Relaxed structures from a DFT study of these cases:
- the reaction Ga(CH3COO)* + F* + CH3COOH(g) → Ga(CH3COO)2* + HF(g) at a top Ga atom (originally bonded to 3 F and 2 O) on fluorinated β-Ga2O3(010), with 11.6 F per nm²
- the reaction Ga(CH3COO)2* + F* → Ga vacancy + GaF(CH3COO)2(g) at a top Ga atom (originally bonded to 3 F and 2 O) on fluorinated β-Ga2O3(010), with 11.6 F per nm²
- the reaction Ga* + 3 F* → Ga vacancy + GaF3(g) at a top Ga atom (originally bonded to 3 F and 2 O) on fluorinated β-Ga2O3(010), with 11.6 F per nm²
- the reaction Ga* + 3 F* + 2 CH3COOH(g) → Ga vacancy + GaF(CH3COO)2(g) + 2 HF(g) at a top Ga atom (originally bonded to 3 F and 2 O) on fluorinated β-Ga2O3(010), with 11.6 F per nm²
- the vacancy left by removing a top Ga atom (originally bonded to 3 F and 2 O) and 3 F on fluorinated β-Ga2O3(010), with 11.6 F per nm²
- a top Ga atom (originally bonded to 3 F and 2 O) carrying 1 CH3COO (the surface has 1 F fewer) on fluorinated β-Ga2O3(010), with 11.6 F per nm²
- a top Ga atom (originally bonded to 3 F and 2 O) carrying 2 CH3COO (the surface has 2 F fewer) on fluorinated β-Ga2O3(010), with 11.6 F per nm²

They can include metastable forms and reference structures, such as a clean host or a free molecule. Learned potentials proposed many of the starting structures, and made any amorphous part.

A slab (4 C, 30 F, 48 Ga, 6 H and 60 O atoms), relaxed in r2SCAN+rVV10 with the first 48 atoms held:
148
Lattice="11.595 0 0 -2.9132 11.8541 0 0 0 30" pbc="T T F"
F 0.421 1.846 6.002
F 6.207 1.847 6.006
F 2.45 10.017 6.001
F 8.243 10.016 6
F 1.438 5.93 6.186
F 7.235 5.929 6.186
F 4.337 5.929 6.371
F 10.134 5.93 6.371
Ga 0.072 5.023 7.224
Ga 5.868 5.022 7.224
Ga 2.802 6.839 7.224
Ga 8.6 6.838 7.224
F 1.545 0.019 7.572
F 7.342 0.02 7.572
Ga 1.18 1.976 7.566
Ga 6.975 1.976 7.567
O 1.456 3.825 7.609
F 4.438 3.794 7.647
O 7.253 3.825 7.608
F 10.237 3.793 7.646
O 1.418 8.035 7.608
O 7.216 8.034 7.609
F -1.565 8.067 7.646
F 4.232 8.066 7.645
Ga 1.692 9.885 7.566
Ga 7.489 9.884 7.566
F 1.327 11.842 7.574
F 7.126 11.844 7.573
O 0.003 5.939 8.832
O 2.871 5.923 8.832
O 5.801 5.938 8.832
O 8.669 5.922 8.832
O 2.711 2.022 8.922
O 8.508 2.022 8.923
Ga 2.882 4.02 8.894
Ga 8.68 4.019 8.893
Ga -0.009 7.841 8.893
Ga 5.79 7.84 8.894
O 0.161 9.838 8.921
O 5.959 9.839 8.92
Ga 4.268 1.071 9.055
Ga 10.066 1.071 9.054
O 0.104 1.823 9.086
O 5.9 1.823 9.087
O 2.77 10.037 9.085
O 8.567 10.038 9.085
Ga -1.396 10.79 9.053
Ga 4.402 10.79 9.053
Ga -0.044 4.85 10.318
Ga 5.766 4.838 10.309
Ga 2.909 7.02 10.317
Ga 8.716 7.012 10.32
O 4.156 3.968 10.371
O 9.953 3.959 10.374
O -1.28 7.905 10.377
O 4.518 7.893 10.379
O 7.329 3.829 10.473
O 1.535 3.858 10.459
O 1.345 8.033 10.474
O 7.135 8.003 10.464
O 10.067 0.047 10.577
O 4.258 0.082 10.61
Ga 7.132 1.835 10.575
Ga 1.347 1.861 10.551
Ga 1.539 10.027 10.573
Ga 7.326 9.993 10.556
O -1.397 11.804 10.579
O 4.414 11.778 10.609
O 0.059 5.899 11.839
O 8.623 5.969 11.846
Ga 8.774 4.047 11.892
Ga 2.971 4.091 11.87
O 5.862 5.851 11.852
O 2.818 6.009 11.866
Ga -0.095 7.815 11.895
Ga 5.701 7.767 11.89
O 2.78 2.096 11.981
O 8.586 2.059 11.985
O 0.09 9.798 11.996
O 5.889 9.761 11.998
Ga 10.157 1.067 12.113
O 5.983 1.905 12.11
O 0.152 1.978 12.053
O 8.515 9.869 12.063
O 2.69 9.958 12.104
Ga -1.49 10.778 12.112
Ga 4.345 1.076 12.192
Ga 4.325 10.783 12.184
O 4.213 4.099 13.359
O 10.017 4.124 13.371
Ga 5.865 4.812 13.362
Ga 0.036 4.906 13.373
Ga 2.824 7.045 13.388
Ga 8.648 6.963 13.381
O -1.328 7.74 13.387
O 4.485 7.721 13.39
Ga 1.409 1.923 13.519
O 7.428 3.89 13.51
O 1.592 3.959 13.469
O 7.086 7.895 13.497
O 1.261 7.969 13.527
Ga 7.259 9.919 13.543
O 1.431 0.019 13.59
Ga 7.238 1.845 13.603
Ga 1.444 10.039 13.606
O 7.235 11.828 13.595
O 4.275 0.091 13.747
O 4.388 11.788 13.741
F 2.994 9.67 14.742
O 8.685 2.098 14.832
F -0.124 2.177 14.79
O 2.737 2.176 14.848
F 5.722 2.163 14.801
Ga 3.062 3.993 14.809
F 8.81 9.688 14.801
Ga 8.928 3.943 14.873
F 0.091 5.935 14.885
F 2.78 5.93 14.869
F 5.916 5.854 14.871
F 8.604 5.919 14.888
Ga 5.615 7.826 14.877
Ga -0.222 7.923 14.881
O 5.93 9.663 14.878
O 0.014 9.779 14.863
Ga 10.087 0.912 15.191
Ga -1.404 10.961 15.194
Ga 4.144 1.077 15.422
Ga 4.56 10.8 15.351
F 11.592 0.008 16.05
O 2.645 11.822 16.178
F 2.688 0.036 16.32
F 8.874 0.007 16.282
F 9.527 4.093 16.511
O 3.798 4.242 16.505
F 4.944 7.615 16.478
F -0.766 7.772 16.537
O 4.333 2.131 17.102
O 3.915 10.373 17.133
C 2.846 11.039 17.173
C 4.251 3.362 17.32
H 1.07 10.235 17.915
C 1.878 10.876 18.279
H 5.643 4.487 18.422
H 1.439 11.836 18.545
C 4.738 3.907 18.621
H 4.003 4.601 19.028
H 2.359 10.397 19.127
H 4.962 3.109 19.321

A slab (4 C, 30 F, 48 Ga, 6 H and 60 O atoms), relaxed in r2SCAN+rVV10 with the first 48 atoms held:
148
Lattice="11.595 0 0 -2.9132 11.8541 0 0 0 30" pbc="T T F"
F 0.421 1.846 6.002
F 6.207 1.847 6.006
F 2.45 10.017 6.001
F 8.243 10.016 6
F 1.438 5.93 6.186
F 7.235 5.929 6.186
F 4.337 5.929 6.371
F 10.134 5.93 6.371
Ga 0.072 5.023 7.224
Ga 5.868 5.022 7.224
Ga 2.802 6.839 7.224
Ga 8.6 6.838 7.224
F 1.545 0.019 7.572
F 7.342 0.02 7.572
Ga 1.18 1.976 7.566
Ga 6.975 1.976 7.567
O 1.456 3.825 7.609
F 4.438 3.794 7.647
O 7.253 3.825 7.608
F 10.237 3.793 7.646
O 1.418 8.035 7.608
O 7.216 8.034 7.609
F -1.565 8.067 7.646
F 4.232 8.066 7.645
Ga 1.692 9.885 7.566
Ga 7.489 9.884 7.566
F 1.327 11.842 7.574
F 7.126 11.844 7.573
O 0.003 5.939 8.832
O 2.871 5.923 8.832
O 5.801 5.938 8.832
O 8.669 5.922 8.832
O 2.711 2.022 8.922
O 8.508 2.022 8.923
Ga 2.882 4.02 8.894
Ga 8.68 4.019 8.893
Ga -0.009 7.841 8.893
Ga 5.79 7.84 8.894
O 0.161 9.838 8.921
O 5.959 9.839 8.92
Ga 4.268 1.071 9.055
Ga 10.066 1.071 9.054
O 0.104 1.823 9.086
O 5.9 1.823 9.087
O 2.77 10.037 9.085
O 8.567 10.038 9.085
Ga -1.396 10.79 9.053
Ga 4.402 10.79 9.053
Ga 5.766 4.838 10.309
Ga -0.044 4.85 10.318
Ga 2.909 7.021 10.316
Ga 8.716 7.012 10.32
O 4.157 3.968 10.37
O 9.953 3.959 10.373
O -1.28 7.904 10.378
O 4.519 7.893 10.379
O 7.329 3.829 10.473
O 1.535 3.858 10.459
O 1.345 8.033 10.474
O 7.136 8.003 10.464
O 10.067 0.047 10.577
O 4.258 0.082 10.61
Ga 7.132 1.834 10.575
Ga 1.347 1.861 10.55
Ga 1.539 10.027 10.573
Ga 7.327 9.993 10.556
O -1.397 11.805 10.579
O 4.414 11.778 10.609
O 0.059 5.899 11.839
O 8.623 5.969 11.846
Ga 8.774 4.047 11.891
Ga 2.97 4.092 11.869
O 5.863 5.851 11.852
O 2.819 6.01 11.865
Ga -0.095 7.815 11.896
Ga 5.702 7.767 11.89
O 2.779 2.096 11.98
O 8.586 2.058 11.986
O 0.091 9.798 11.995
O 5.89 9.761 11.998
Ga 10.157 1.067 12.114
O 5.983 1.905 12.11
O 0.151 1.978 12.053
O 8.516 9.869 12.063
O 2.69 9.958 12.103
Ga -1.489 10.779 12.112
Ga 4.345 1.077 12.192
Ga 4.325 10.783 12.185
O 4.213 4.098 13.359
O 10.018 4.123 13.368
Ga 5.865 4.81 13.361
Ga 0.035 4.907 13.373
Ga 2.826 7.046 13.387
Ga 8.65 6.962 13.382
O -1.326 7.738 13.391
O 4.488 7.721 13.391
Ga 1.408 1.923 13.518
O 7.429 3.889 13.511
O 1.591 3.96 13.468
O 7.088 7.894 13.497
O 1.263 7.969 13.526
Ga 7.26 9.918 13.543
O 1.429 0.02 13.59
Ga 7.238 1.845 13.605
Ga 1.444 10.041 13.605
O 7.234 11.828 13.596
O 4.274 0.092 13.746
O 4.387 11.787 13.742
F 2.993 9.67 14.74
O 8.683 2.098 14.836
F -0.124 2.176 14.788
O 2.735 2.177 14.848
F 5.721 2.163 14.801
Ga 3.06 3.994 14.807
F 8.811 9.687 14.803
Ga 8.931 3.943 14.873
F 0.09 5.934 14.886
F 2.782 5.931 14.869
F 5.915 5.853 14.869
F 8.603 5.917 14.889
Ga 5.618 7.825 14.878
Ga -0.216 7.924 14.882
O 5.931 9.661 14.878
O 0.013 9.781 14.859
Ga 10.087 0.912 15.192
Ga -1.404 10.961 15.194
Ga 4.142 1.078 15.421
Ga 4.562 10.799 15.352
F 11.591 0.009 16.051
O 2.637 11.82 16.176
F 2.685 0.037 16.32
F 8.872 0.006 16.283
F 9.558 4.091 16.5
O 3.785 4.241 16.509
F 4.956 7.612 16.483
F -0.728 7.776 16.549
O 4.328 2.132 17.101
O 3.908 10.371 17.13
C 2.835 11.03 17.165
C 4.223 3.36 17.329
H 1.107 10.134 17.912
C 1.858 10.85 18.262
H 1.346 11.785 18.479
H 4.883 4.933 18.605
C 4.622 3.88 18.671
H 5.439 3.29 19.078
H 2.352 10.44 19.137
H 3.761 3.779 19.337

A slab (4 C, 30 F, 48 Ga, 6 H and 60 O atoms), relaxed in r2SCAN+rVV10 with the first 48 atoms held:
148
Lattice="11.595 0 0 -2.9132 11.8541 0 0 0 30" pbc="T T F"
F 0.421 1.846 6.002
F 6.207 1.847 6.006
F 2.45 10.017 6.001
F 8.243 10.016 6
F 1.438 5.93 6.186
F 7.235 5.929 6.186
F 4.337 5.929 6.371
F 10.134 5.93 6.371
Ga 0.072 5.023 7.224
Ga 5.868 5.022 7.224
Ga 2.802 6.839 7.224
Ga 8.6 6.838 7.224
F 1.545 0.019 7.572
F 7.342 0.02 7.572
Ga 1.18 1.976 7.566
Ga 6.975 1.976 7.567
O 1.456 3.825 7.609
F 4.438 3.794 7.647
O 7.253 3.825 7.608
F 10.237 3.793 7.646
O 1.418 8.035 7.608
O 7.216 8.034 7.609
F -1.565 8.067 7.646
F 4.232 8.066 7.645
Ga 1.692 9.885 7.566
Ga 7.489 9.884 7.566
F 1.327 11.842 7.574
F 7.126 11.844 7.573
O 0.003 5.939 8.832
O 2.871 5.923 8.832
O 5.801 5.938 8.832
O 8.669 5.922 8.832
O 2.711 2.022 8.922
O 8.508 2.022 8.923
Ga 2.882 4.02 8.894
Ga 8.68 4.019 8.893
Ga -0.009 7.841 8.893
Ga 5.79 7.84 8.894
O 0.161 9.838 8.921
O 5.959 9.839 8.92
Ga 4.268 1.071 9.055
Ga 10.066 1.071 9.054
O 0.104 1.823 9.086
O 5.9 1.823 9.087
O 2.77 10.037 9.085
O 8.567 10.038 9.085
Ga -1.396 10.79 9.053
Ga 4.402 10.79 9.053
Ga -0.031 4.848 10.315
Ga 5.761 4.841 10.312
Ga 2.904 7.013 10.321
Ga 8.712 7.019 10.316
O 4.158 3.961 10.368
O 9.958 3.971 10.372
O -1.279 7.901 10.379
O 4.51 7.894 10.375
O 1.537 3.838 10.467
O 7.338 3.852 10.463
O 1.34 8.024 10.476
O 7.133 8.012 10.466
O 4.268 0.076 10.609
O 10.063 0.053 10.582
Ga 1.349 1.841 10.565
Ga 7.139 1.857 10.552
Ga 1.527 10.019 10.571
Ga 7.335 9.999 10.561
O -1.398 11.784 10.603
O 4.412 11.799 10.582
O 0.067 5.882 11.845
O 5.86 5.869 11.848
Ga 2.978 4.057 11.876
Ga 8.782 4.088 11.883
O 2.817 5.978 11.855
O 8.614 6.003 11.859
Ga -0.103 7.801 11.901
Ga 5.684 7.778 11.888
O 2.791 2.063 11.998
O 8.598 2.088 11.965
O 0.085 9.794 11.996
O 5.873 9.766 11.98
Ga 10.162 1.077 12.119
O 0.18 1.94 12.084
O 5.976 1.966 12.065
O 2.682 9.941 12.106
O 8.496 9.884 12.089
Ga 4.308 10.781 12.122
Ga 4.375 1.074 12.186
Ga -1.497 10.78 12.167
O 4.235 4.1 13.352
O 10.021 4.123 13.363
Ga 0.062 4.853 13.36
Ga 5.868 4.852 13.37
Ga 2.814 6.988 13.386
Ga 8.624 7.014 13.39
O -1.328 7.735 13.399
O 4.45 7.722 13.379
Ga 7.273 1.911 13.522
O 1.623 3.914 13.482
O 7.44 3.935 13.494
O 1.276 7.945 13.524
O 7.045 7.933 13.523
O 7.278 0.011 13.604
Ga 1.438 1.868 13.58
Ga 7.199 9.949 13.551
Ga 1.418 10.023 13.599
O 7.186 11.848 13.604
O 4.349 0.081 13.748
O -1.499 11.818 13.699
F 5.782 2.214 14.742
O 8.67 2.129 14.825
F -0.122 2.185 14.777
Ga 3.111 3.95 14.816
O -0.009 9.741 14.815
F 2.975 9.71 14.82
O 5.785 9.735 14.845
F 8.694 9.665 14.834
O 2.822 2.133 14.874
Ga 8.932 3.977 14.868
F 0.113 5.888 14.86
F 2.799 5.888 14.883
F 5.89 5.902 14.876
F 8.593 5.945 14.882
Ga -0.188 7.884 14.881
Ga 5.544 7.886 14.879
Ga 10.026 0.928 15.207
Ga 4.425 10.953 15.214
Ga -1.48 10.846 15.316
Ga 4.34 1.076 15.4
F 11.427 0.068 16.087
F 3.021 11.842 16.117
O 2.994 0.013 16.35
F 8.675 0.012 16.258
F 9.479 4.115 16.523
O 3.957 4.206 16.47
F 4.895 7.694 16.494
F -0.609 7.66 16.559
O 4.605 2.121 17.053
O -1.206 10.404 17.248
C 4.512 3.357 17.25
C -0.168 11.092 17.357
H 6.083 4.378 18.185
H 1.632 10.463 18.193
C 5.128 3.935 18.481
C 0.747 11.019 18.514
H 3.994 0.163 18.794
H 4.51 4.739 18.874
H 5.316 3.164 19.221
H 0.273 10.499 19.34

A slab (4 C, 30 F, 48 Ga, 6 H and 60 O atoms), relaxed in r2SCAN+rVV10 with the first 48 atoms held:
148
Lattice="11.595 0 0 -2.9132 11.8541 0 0 0 30" pbc="T T F"
F 0.421 1.846 6.002
F 6.207 1.847 6.006
F 2.45 10.017 6.001
F 8.243 10.016 6
F 1.438 5.93 6.186
F 7.235 5.929 6.186
F 4.337 5.929 6.371
F 10.134 5.93 6.371
Ga 0.072 5.023 7.224
Ga 5.868 5.022 7.224
Ga 2.802 6.839 7.224
Ga 8.6 6.838 7.224
F 1.545 0.019 7.572
F 7.342 0.02 7.572
Ga 1.18 1.976 7.566
Ga 6.975 1.976 7.567
O 1.456 3.825 7.609
F 4.438 3.794 7.647
O 7.253 3.825 7.608
F 10.237 3.793 7.646
O 1.418 8.035 7.608
O 7.216 8.034 7.609
F -1.565 8.067 7.646
F 4.232 8.066 7.645
Ga 1.692 9.885 7.566
Ga 7.489 9.884 7.566
F 1.327 11.842 7.574
F 7.126 11.844 7.573
O 0.003 5.939 8.832
O 2.871 5.923 8.832
O 5.801 5.938 8.832
O 8.669 5.922 8.832
O 2.711 2.022 8.922
O 8.508 2.022 8.923
Ga 2.882 4.02 8.894
Ga 8.68 4.019 8.893
Ga -0.009 7.841 8.893
Ga 5.79 7.84 8.894
O 0.161 9.838 8.921
O 5.959 9.839 8.92
Ga 4.268 1.071 9.055
Ga 10.066 1.071 9.054
O 0.104 1.823 9.086
O 5.9 1.823 9.087
O 2.77 10.037 9.085
O 8.567 10.038 9.085
Ga -1.396 10.79 9.053
Ga 4.402 10.79 9.053
Ga -0.032 4.848 10.315
Ga 5.761 4.842 10.312
Ga 2.904 7.014 10.32
Ga 8.712 7.019 10.317
O 4.158 3.961 10.368
O 9.958 3.971 10.371
O -1.279 7.901 10.379
O 4.51 7.894 10.375
O 1.537 3.839 10.466
O 7.338 3.852 10.463
O 1.34 8.024 10.476
O 7.133 8.012 10.466
O 4.268 0.076 10.609
O 10.062 0.053 10.582
Ga 1.349 1.841 10.565
Ga 7.139 1.856 10.553
Ga 1.527 10.019 10.571
Ga 7.335 9.999 10.561
O -1.399 11.784 10.603
O 4.412 11.799 10.582
O 0.068 5.883 11.844
O 5.859 5.869 11.849
Ga 2.978 4.057 11.875
Ga 8.782 4.088 11.883
O 2.818 5.979 11.855
O 8.614 6.004 11.859
Ga -0.103 7.801 11.902
Ga 5.685 7.778 11.888
O 2.791 2.063 11.997
O 8.597 2.088 11.965
O 0.084 9.793 11.995
O 5.873 9.766 11.98
Ga 10.162 1.077 12.119
O 0.18 1.94 12.082
O 5.976 1.967 12.066
O 2.683 9.941 12.106
O 8.496 9.883 12.089
Ga 4.308 10.781 12.123
Ga 4.375 1.074 12.186
Ga -1.497 10.779 12.167
O 4.234 4.099 13.353
O 10.022 4.121 13.358
Ga 5.868 4.85 13.37
Ga 0.063 4.853 13.359
Ga 2.816 6.988 13.385
Ga 8.624 7.013 13.393
O -1.326 7.732 13.403
O 4.451 7.724 13.38
Ga 7.272 1.912 13.524
O 1.623 3.914 13.481
O 7.441 3.935 13.494
O 1.277 7.946 13.523
O 7.046 7.932 13.525
O 7.278 0.012 13.604
Ga 1.438 1.868 13.578
Ga 7.198 9.949 13.551
Ga 1.418 10.024 13.599
O 7.185 11.848 13.604
O 4.35 0.082 13.747
O -1.5 11.818 13.697
F 5.781 2.217 14.745
O 8.669 2.129 14.828
F -0.122 2.184 14.774
Ga 3.107 3.949 14.816
O -0.013 9.742 14.81
F 2.974 9.713 14.823
O 5.784 9.735 14.844
F 8.692 9.666 14.835
O 2.821 2.131 14.871
Ga 8.94 3.975 14.867
F 0.113 5.886 14.858
F 2.801 5.889 14.881
F 5.886 5.9 14.876
F 8.592 5.942 14.885
Ga -0.181 7.884 14.882
Ga 5.546 7.886 14.88
Ga 10.027 0.929 15.207
Ga 4.425 10.955 15.214
Ga -1.482 10.848 15.315
Ga 4.341 1.077 15.4
F 11.43 0.07 16.088
F 3.023 11.846 16.118
O 2.999 0.01 16.348
F 8.678 0.012 16.258
F 9.536 4.113 16.505
O 3.917 4.2 16.485
F 4.906 7.693 16.499
F -0.563 7.661 16.569
O 4.59 2.119 17.059
O -1.202 10.399 17.243
C 4.444 3.346 17.281
C -0.158 11.078 17.349
H 1.611 10.355 18.165
H 5.715 4.639 18.349
C 0.773 10.978 18.492
C 4.933 3.91 18.573
H 4.088 0.103 18.745
H 4.125 4.459 19.057
H 5.323 3.131 19.22
H 0.285 10.501 19.336

A molecule (4 C, 1 F, 1 Ga, 6 H and 4 O atoms), relaxed in r2SCAN+rVV10:
16
pbc="F F F"
Ga 0.499 0.219 -0.902
F 1.319 0.577 -2.392
O -1.381 -0.325 -1.409
C -1.083 -1.491 -1.017
C -2.032 -2.629 -1.113
O 0.096 -1.663 -0.542
H -1.988 -3.227 -0.205
H -3.04 -2.275 -1.302
H -1.714 -3.268 -1.939
O 0.065 1.734 0.26
C 1.135 1.514 0.93
C 1.509 2.399 2.063
O 1.846 0.53 0.573
H 2.364 1.999 2.6
H 0.655 2.521 2.727
H 1.751 3.386 1.665
